Relaxed surfaces of La2Ir2Be (C2/c)

Miller indices refer to the conventional cell with roughly a = 10.4 Å, b = 5.8 Å, c = 7.5 Å, beta = 101.5°. A slab's termination, or an adsorbate's site, needn't be the most stable one. Unless it was free, the lattice is the bulk crystal's, which may come from another functional.

A (11-1) slab (4 Be, 8 Ir and 8 La atoms), relaxed in r2SCAN:
20
Lattice="5.8416 0 0 1.6203 8.3315 0 0 0 23.0371" pbc="T T F"
La 3.52 2.297 7.814
La 6.567 6.448 8.214
Be 3.678 5.387 8.309
Ir 4.027 7.637 8.546
Ir 5.279 4.049 9.338
Ir 2.22 3.989 9.437
La 0.653 1.277 9.877
Ir 3.839 0.519 10.421
Be 3.88 2.847 10.792
La 3.854 6.291 11.006
La 0.893 4.473 12.031
Be 6.708 7.917 12.245
Ir 5.129 1.913 12.616
La 2.473 1.155 13.161
Ir 2.527 6.774 13.6
Ir 5.309 6.715 13.699
Ir 0.72 3.126 14.491
Be 1.068 5.376 14.728
La 4.021 4.316 14.823
La 5.448 0.135 15.223

A (11-1) slab with C added as an adsorbate (8 Be, 1 C, 16 Ir and 16 La atoms), relaxed in r2SCAN with the first 20 atoms held:
41
Lattice="-4.2214 8.3315 0 -7.4619 -8.3315 0 0 0 23.0371" pbc="T T F"
La -8.163 2.297 6.564
La -2.321 2.297 6.564
La -6.736 -1.884 6.964
La -5.116 6.448 6.964
Be -9.625 -2.944 7.059
Be -3.784 -2.944 7.059
Ir -9.277 -0.694 7.296
Ir -3.435 -0.694 7.296
Ir -8.025 -4.283 8.088
Ir -6.404 4.049 8.088
Ir -5.242 -4.342 8.187
Ir -3.622 3.989 8.187
La -6.809 -7.054 8.627
La -5.189 1.277 8.627
Ir -7.845 0.519 9.171
Ir -2.003 0.519 9.171
Be -7.803 2.847 9.542
Be -1.962 2.847 9.542
La -9.45 -2.041 9.756
La -3.608 -2.041 9.756
La -6.576 -3.885 10.783
La -4.974 4.481 10.797
Be -6.608 -0.411 10.996
Be -0.814 -0.436 11.021
Ir -6.54 1.905 11.267
Ir -8.209 -6.441 11.389
La -3.481 1.176 11.858
La -9.243 1.141 12.137
Ir -4.988 -1.571 12.334
Ir -10.853 -1.569 12.382
Ir -8.06 -1.585 12.408
Ir -2.212 -1.658 12.482
C -6.927 2.199 13.183
Ir -6.841 -5.164 13.282
Ir -5.088 3.084 13.321
Be -6.532 -2.928 13.447
Be -4.844 5.317 13.508
La -9.393 -4.018 13.558
La -3.679 -3.935 13.822
La -0.599 0.099 13.974
La -6.266 0.03 14.163

A (11-1) slab with C added as an adsorbate (8 Be, 1 C, 16 Ir and 16 La atoms), relaxed in r2SCAN with the first 20 atoms held:
41
Lattice="-4.2214 8.3315 0 -7.4619 -8.3315 0 0 0 23.0371" pbc="T T F"
La -8.163 2.297 6.564
La -2.321 2.297 6.564
La -6.736 -1.884 6.964
La -5.116 6.448 6.964
Be -9.625 -2.944 7.059
Be -3.784 -2.944 7.059
Ir -9.277 -0.694 7.296
Ir -3.435 -0.694 7.296
Ir -8.025 -4.283 8.088
Ir -6.404 4.049 8.088
Ir -5.242 -4.342 8.187
Ir -3.622 3.989 8.187
La -6.809 -7.054 8.627
La -5.189 1.277 8.627
Ir -7.845 0.519 9.171
Ir -2.003 0.519 9.171
Be -7.803 2.847 9.542
Be -1.962 2.847 9.542
La -9.45 -2.041 9.756
La -3.608 -2.041 9.756
La -6.596 -3.891 10.792
La -4.938 4.413 10.856
Be -6.585 -0.421 11.013
Be -0.732 -0.402 10.97
Ir -8.201 -6.389 11.349
Ir -6.518 1.949 11.317
La -3.367 0.975 11.912
La -9.132 1.23 11.917
Ir -4.954 -1.664 12.311
Ir -10.704 -1.401 12.3
Ir -2.079 -1.663 12.417
Ir -7.997 -1.62 12.43
Ir -6.726 -5.265 13.281
Ir -5.188 2.638 13.396
Be -6.39 -3.034 13.488
La -7.522 4.395 13.626
Be -4.597 5.68 13.592
La -9.359 -4.033 13.673
La -0.244 0.334 13.969
La -6.247 -0.087 14.11
C -4.381 4.116 14.186

A (11-1) slab with O added as an adsorbate (8 Be, 16 Ir, 16 La and 1 O atoms), relaxed in r2SCAN with the first 20 atoms held:
41
Lattice="-4.2214 8.3315 0 -7.4619 -8.3315 0 0 0 23.0371" pbc="T T F"
La -8.163 2.297 6.564
La -2.321 2.297 6.564
La -6.736 -1.884 6.964
La -5.116 6.448 6.964
Be -9.625 -2.944 7.059
Be -3.784 -2.944 7.059
Ir -9.277 -0.694 7.296
Ir -3.435 -0.694 7.296
Ir -8.025 -4.283 8.088
Ir -6.404 4.049 8.088
Ir -5.242 -4.342 8.187
Ir -3.622 3.989 8.187
La -6.809 -7.054 8.627
La -5.189 1.277 8.627
Ir -7.845 0.519 9.171
Ir -2.003 0.519 9.171
Be -7.803 2.847 9.542
Be -1.962 2.847 9.542
La -9.45 -2.041 9.756
La -3.608 -2.041 9.756
La -6.54 -3.848 10.797
La -4.962 4.504 10.751
Be -6.537 -0.411 10.987
Be -0.789 -0.43 11.01
Ir -6.379 1.933 11.198
Ir -8.154 -6.437 11.359
La -3.363 1.107 11.868
La -9.168 1.085 12.041
Ir -10.814 -1.592 12.337
Ir -4.907 -1.565 12.31
Ir -7.976 -1.615 12.36
Ir -2.197 -1.635 12.468
Ir -6.857 -5.102 13.244
Ir -4.995 3.133 13.209
La -9.326 -4.016 13.517
Be -6.377 -2.869 13.455
Be -4.833 5.371 13.483
La -7.672 3.941 13.689
La -0.489 0.078 13.952
La -6.295 0.361 14.024
O -8.061 1.703 14.059

A (11-1) slab with O added as an adsorbate (8 Be, 16 Ir, 16 La and 1 O atoms), relaxed in r2SCAN with the first 20 atoms held:
41
Lattice="-4.2214 8.3315 0 -7.4619 -8.3315 0 0 0 23.0371" pbc="T T F"
La -8.163 2.297 6.564
La -2.321 2.297 6.564
La -6.736 -1.884 6.964
La -5.116 6.448 6.964
Be -9.625 -2.944 7.059
Be -3.784 -2.944 7.059
Ir -9.277 -0.694 7.296
Ir -3.435 -0.694 7.296
Ir -8.025 -4.283 8.088
Ir -6.404 4.049 8.088
Ir -5.242 -4.342 8.187
Ir -3.622 3.989 8.187
La -6.809 -7.054 8.627
La -5.189 1.277 8.627
Ir -7.845 0.519 9.171
Ir -2.003 0.519 9.171
Be -7.803 2.847 9.542
Be -1.962 2.847 9.542
La -9.45 -2.041 9.756
La -3.608 -2.041 9.756
La -5.003 4.449 10.813
La -6.516 -3.873 10.902
Be -6.635 -0.394 10.973
Be -0.719 -0.398 10.993
Ir -8.203 -6.417 11.327
Ir -6.504 1.93 11.347
La -3.407 1.152 11.881
La -9.085 1.138 12.028
Ir -4.861 -1.486 12.071
Ir -7.923 -1.681 12.447
Ir -10.742 -1.564 12.358
Ir -2.087 -1.556 12.444
Ir -6.82 -5.327 13.238
Ir -5.149 3.155 13.241
La -9.379 -4.075 13.467
Be -4.803 5.393 13.475
La -3.598 -3.634 13.875
Be -6.458 -3.138 13.936
La -0.368 0.149 13.994
La -6.06 -0.328 14.199
O -5.447 -2.462 14.854

A (11-1) slab (8 Be, 16 Ir and 16 La atoms), relaxed in r2SCAN with the first 20 atoms held:
40
Lattice="-4.2214 8.3315 0 -7.4619 -8.3315 0 0 0 23.0371" pbc="T T F"
La -8.163 2.297 6.564
La -2.321 2.297 6.564
La -6.736 -1.884 6.964
La -5.116 6.448 6.964
Be -9.625 -2.944 7.059
Be -3.784 -2.944 7.059
Ir -9.277 -0.694 7.296
Ir -3.435 -0.694 7.296
Ir -8.025 -4.283 8.088
Ir -6.404 4.049 8.088
Ir -5.242 -4.342 8.187
Ir -3.622 3.989 8.187
La -6.809 -7.054 8.627
La -5.189 1.277 8.627
Ir -7.845 0.519 9.171
Ir -2.003 0.519 9.171
Be -7.803 2.847 9.542
Be -1.962 2.847 9.542
La -9.45 -2.041 9.756
La -3.608 -2.041 9.756
La -6.569 -3.861 10.781
La -4.948 4.464 10.78
Be -6.596 -0.416 10.997
Be -0.756 -0.421 10.995
Ir -8.176 -6.419 11.369
Ir -6.557 1.921 11.365
La -9.206 1.149 11.912
La -3.367 1.152 11.91
Ir -10.775 -1.568 12.352
Ir -7.991 -1.622 12.448
Ir -4.933 -1.558 12.355
Ir -2.149 -1.622 12.45
Ir -6.732 -5.21 13.239
Ir -5.127 3.114 13.244
Be -6.393 -2.959 13.477
Be -4.771 5.365 13.477
La -9.285 -4.021 13.563
La -7.666 4.308 13.566
La -6.235 0.139 13.977
La -0.4 0.133 13.972
